Relaxed structures: P-3m1 La2O2Se(0001) on P63/mmc MoTe2(0001)

3 cells of La2O2Se(0001) on 4 of MoTe2(0001), with [01-10] along [11-20]; the film is strained by +0.5% and +0.5% in the plane and −0.3% along its normal. The learned potential PET-MAD placed the film on the substrate, for up to three pairs of terminations. DFT then relaxed up to 6 Å on each side of the interface, with the rest of the substrate held and the rest of the film rigid, and the same atoms of each slab alone.

The interface (18 La, 16 Mo, 18 O, 9 Se and 32 Te atoms), relaxed in r2SCAN+rVV10:
93
Lattice="7.0916 0 0 -3.5458 6.1415 0 0 0 60.48" pbc="T T F"
Te 1.768 1.024 6.537
Te 5.314 1.024 6.537
Te -0.005 4.094 6.537
Te 3.541 4.094 6.537
Mo -0.007 2.048 8.327
Mo 3.539 2.048 8.327
Mo -1.78 5.119 8.327
Mo 1.766 5.119 8.327
Te 1.767 1.024 10.121
Te 5.313 1.024 10.121
Te -0.006 4.094 10.121
Te 3.54 4.094 10.121
Te 0 2.047 13.598
Te 3.546 2.047 13.598
Te -1.773 5.118 13.598
Te 1.773 5.118 13.598
Mo 1.773 1.024 15.394
Mo 5.319 1.024 15.394
Mo 0 4.094 15.394
Mo 3.546 4.094 15.394
Te 0 2.047 17.189
Te 3.546 2.047 17.189
Te -1.773 5.118 17.189
Te 1.773 5.118 17.189
Te 1.773 1.024 20.718
Te 5.319 1.024 20.718
Te 0 4.094 20.718
Te 3.546 4.094 20.718
Mo 0 2.047 22.514
Mo 3.546 2.047 22.514
Mo -1.773 5.118 22.514
Mo 1.773 5.118 22.514
Te 1.773 1.024 24.309
Te 5.319 1.024 24.309
Te 0 4.094 24.309
Te 3.546 4.094 24.309
Te -0.036 2.043 27.794
Te 3.504 2.042 27.795
Te -1.803 5.106 27.794
Te 1.74 5.119 27.795
Mo 1.728 1.009 29.584
Mo 5.283 1.025 29.588
Mo -0.027 4.088 29.591
Mo 3.511 4.094 29.585
Te -0.035 2.046 31.389
Te 3.494 2.043 31.362
Te -1.798 5.1 31.384
Te 1.74 5.121 31.383
O 3.884 2.015 34.531
O 0.311 4.054 34.505
O -3.235 6.121 34.496
La 1.485 2.017 35.037
La -2.04 4.066 35.038
La 1.504 6.106 35.038
Se -0.862 2.015 37.088
Se 2.677 4.063 37.085
Se -0.87 6.111 37.085
La 3.859 2.016 39.135
La 0.313 4.063 39.135
La -3.233 6.11 39.135
O 1.495 2.015 39.762
O -2.051 4.062 39.762
O 1.495 6.109 39.762
O 3.856 2.018 41.526
O 0.31 4.065 41.526
O -3.235 6.112 41.526
La 1.494 2.017 42.153
La -2.052 4.065 42.153
La 1.494 6.112 42.153
Se -0.87 2.016 44.208
Se 2.676 4.063 44.208
Se -0.87 6.11 44.208
La 3.858 2.015 46.264
La 0.312 4.062 46.264
La -3.234 6.109 46.264
O 1.495 2.015 46.891
O -2.051 4.062 46.891
O 1.495 6.109 46.891
O 3.856 2.018 48.655
O 0.31 4.065 48.655
O -3.235 6.112 48.655
La 1.494 2.017 49.282
La -2.052 4.065 49.282
La 1.494 6.112 49.282
Se -0.868 2.018 51.348
Se 2.678 4.065 51.348
Se -0.868 6.112 51.348
La 3.857 2.011 53.423
La 0.311 4.058 53.423
La -3.235 6.105 53.423
O 1.495 2.012 53.959
O -2.051 4.059 53.959
O 1.495 6.106 53.959

The strained slab of P-3m1 La2O2Se(0001) alone (18 La, 18 O and 9 Se atoms), relaxed in r2SCAN+rVV10:
45
Lattice="7.0916 0 0 -3.5458 6.1415 0 0 0 33.6" pbc="T T F"
O 3.842 2.013 7.071
O 0.296 4.057 7.071
O -3.252 6.106 7.071
La 1.476 2.015 7.62
La -2.07 4.06 7.62
La 1.477 6.108 7.62
Se -0.887 2.011 9.671
Se 2.659 4.059 9.671
Se -0.887 6.106 9.67
La 3.841 2.011 11.722
La 0.295 4.059 11.722
La -3.251 6.106 11.722
O 1.478 2.01 12.352
O -2.068 4.057 12.352
O 1.478 6.104 12.352
O 3.839 2.013 14.116
O 0.293 4.06 14.116
O -3.252 6.107 14.116
La 1.477 2.012 14.743
La -2.069 4.059 14.743
La 1.477 6.107 14.743
Se -0.887 2.01 16.798
Se 2.659 4.058 16.798
Se -0.887 6.105 16.798
La 3.841 2.01 18.854
La 0.295 4.057 18.854
La -3.251 6.104 18.854
O 1.478 2.01 19.481
O -2.068 4.057 19.481
O 1.478 6.104 19.481
O 3.839 2.013 21.245
O 0.293 4.06 21.245
O -3.252 6.107 21.245
La 1.477 2.012 21.872
La -2.069 4.059 21.872
La 1.477 6.107 21.872
Se -0.885 2.013 23.938
Se 2.661 4.06 23.938
Se -0.885 6.107 23.938
La 3.84 2.006 26.013
La 0.294 4.053 26.013
La -3.252 6.1 26.013
O 1.478 2.007 26.549
O -2.068 4.054 26.549
O 1.478 6.101 26.549
